Relaxed crystal structures

CuTiSe2 (Cm), relaxed in r2SCAN:
{"group": "Cm", "cell": {"a": 13.223, "b": 3.713, "c": 6.412, "beta": 98.75}, "sites": [["Cu", "2a", 0, 0, 0], ["Cu", "2a", 0.4913, 0, 0.4808], ["Ti", "2a", 0.207, 0, 0.0352], ["Ti", "2a", 0.707, 0, 0.5777], ["Se", "2a", 0.0794, 0, 0.6803], ["Se", "2a", 0.3125, 0, 0.4243], ["Se", "2a", 0.59, 0, 0.1866], ["Se", "2a", 0.8228, 0, 0.9327]]}

CuTiSe2 (R3m), no spin, relaxed in r2SCAN:
{"group": "R3m", "cell": {"a": 3.657, "c": 19.774}, "sites": [["Cu", "3a", 0, 0, 0], ["Ti", "3a", 0, 0, 0.141], ["Se", "3a", 0, 0, 0.3942], ["Se", "3a", 0, 0, 0.8827]]}

CuV3Se6 (P-1), relaxed in r2SCAN:
{"group": "P-1", "cell": {"a": 6.211, "b": 7.488, "c": 9.666, "alpha": 74.38, "beta": 78.23, "gamma": 74.22}, "sites": [["Cu", "2i", 0.0952, 0.2021, 0.2268], ["V", "2i", 0.2638, 0.9158, 0.0885], ["V", "2i", 0.2865, 0.2358, 0.7622], ["V", "2i", 0.2886, 0.5961, 0.4049], ["Se", "2i", 0.0017, 0.8971, 0.3274], ["Se", "2i", 0.007, 0.2398, 0.9875], ["Se", "2i", 0.0195, 0.551, 0.6509], ["Se", "2i", 0.4923, 0.2542, 0.5037], ["Se", "2i", 0.496, 0.9093, 0.8355], ["Se", "2i", 0.4998, 0.4156, 0.8362]]}

CoTi2Se4 (C2/m), relaxed in PBEsol:
{"group": "I2/m", "cell": {"a": 6.011, "b": 3.499, "c": 11.518, "beta": 90.65}, "sites": [["Co", "2a", 0, 0, 0], ["Ti", "4i", 0.988, 0, 0.2526], ["Se", "4i", 0.3353, 0, 0.3825], ["Se", "4i", 0.3367, 0, 0.8889]]}

CoSe2 (Pa-3), relaxed in revTPSS:
{"group": "Pa-3", "cell": {"a": 5.786}, "sites": [["Co", "4a", 0, 0, 0], ["Se", "8c", 0.3738, 0.3738, 0.3738]]}

CoCu (P-3m1), relaxed in PBEsol:
{"group": "P-3m1", "cell": {"a": 2.476, "c": 12.248}, "sites": [["Co", "1a", 0, 0, 0], ["Co", "2d", "1/3", "2/3", 0.1602], ["Cu", "2d", "1/3", "2/3", 0.6703], ["Cu", "1b", 0, 0, 0.5]]}

Y2Co5Cu2 (R-3m), relaxed in r2SCAN:
{"group": "R-3m", "cell": {"a": 4.886, "c": 37.947}, "sites": [["Y", "6c", 0, 0, 0.0518], ["Y", "6c", 0, 0, 0.1473], ["Co", "3b", 0, 0, 0.5], ["Cu", "6c", 0, 0, 0.2786], ["Cu", "6c", 0, 0, 0.3875], ["Co", "9e", 0.5, 0, 0], ["Co", "18h", 0.4985, 0.5015, 0.1087]]}

YCo2Cu (R-3m), relaxed in r2SCAN:
{"group": "R-3m", "cell": {"a": 4.921, "c": 25.512}, "sites": [["Y", "3a", 0, 0, 0], ["Y", "6c", 0, 0, 0.1374], ["Cu", "3b", 0, 0, 0.5], ["Cu", "6c", 0, 0, 0.3332], ["Co", "18h", 0.5003, 0.4997, 0.081]]}

YCo2Cu (R-3m), relaxed in PBEsol:
{"group": "R-3m", "cell": {"a": 4.889, "c": 24.679}, "sites": [["Y", "3a", 0, 0, 0], ["Y", "6c", 0, 0, 0.1377], ["Cu", "3b", 0, 0, 0.5], ["Cu", "6c", 0, 0, 0.3333], ["Co", "18h", 0.5009, 0.4991, 0.0818]]}

Y6Co13Cu5 (R-3m), relaxed in PBEsol:
{"group": "R-3m", "cell": {"a": 4.887, "c": 49.014}, "sites": [["Co", "3a", 0, 0, 0], ["Cu", "3b", 0, 0, 0.5], ["Y", "6c", 0, 0, 0.2507], ["Y", "6c", 0, 0, 0.1812], ["Y", "6c", 0, 0, 0.3199], ["Cu", "6c", 0, 0, 0.083], ["Cu", "6c", 0, 0, 0.4164], ["Co", "18h", 0.1668, 0.8332, 0.0418], ["Co", "18h", 0.1676, 0.8324, 0.5426]]}

Y6Co13Cu5 (R-3m), relaxed in r2SCAN:
{"group": "R-3m", "cell": {"a": 4.911, "c": 51.177}, "sites": [["Co", "3a", 0, 0, 0], ["Cu", "3b", 0, 0, 0.5], ["Y", "6c", 0, 0, 0.2499], ["Y", "6c", 0, 0, 0.1813], ["Y", "6c", 0, 0, 0.3191], ["Cu", "6c", 0, 0, 0.0837], ["Cu", "6c", 0, 0, 0.4165], ["Co", "18h", 0.165, 0.835, 0.043], ["Co", "18h", 0.167, 0.833, 0.5428]]}

Y6Co13Cu5 (P-3m1), relaxed in r2SCAN:
{"group": "P-3m1", "cell": {"a": 4.91, "c": 17.049}, "sites": [["Co", "1a", 0, 0, 0], ["Cu", "1b", 0, 0, 0.5], ["Cu", "2c", 0, 0, 0.251], ["Cu", "2d", "1/3", "2/3", 0.7501], ["Y", "2d", "1/3", "2/3", 0.2504], ["Y", "2d", "1/3", "2/3", 0.0425], ["Y", "2d", "1/3", "2/3", 0.4563], ["Co", "6i", 0.8349, 0.1651, 0.129], ["Co", "6i", 0.8331, 0.1669, 0.3716]]}

Y6Co13Cu5 (Amm2), relaxed in r2SCAN:
{"group": "Amm2", "cell": {"a": 16.959, "b": 4.91, "c": 8.559}, "sites": [["Y", "2a", 0, 0, 0], ["Y", "2b", 0.5, 0, 0.3194], ["Y", "4c", 0.2065, 0, 0.9856], ["Y", "4c", 0.2936, 0, 0.3194], ["Co", "2a", 0, 0, 0.3433], ["Co", "4c", 0.1197, 0, 0.4941], ["Co", "4c", 0.3784, 0, 0.8198], ["Co", "8f", 0.1209, 0.2446, 0.2415], ["Co", "8f", 0.378, 0.2495, 0.0691], ["Cu", "2a", 0, 0, 0.666], ["Cu", "2b", 0.5, 0, 0.6521], ["Cu", "2b", 0.5, 0, 0.9868], ["Cu", "4c", 0.2494, 0, 0.6538]]}
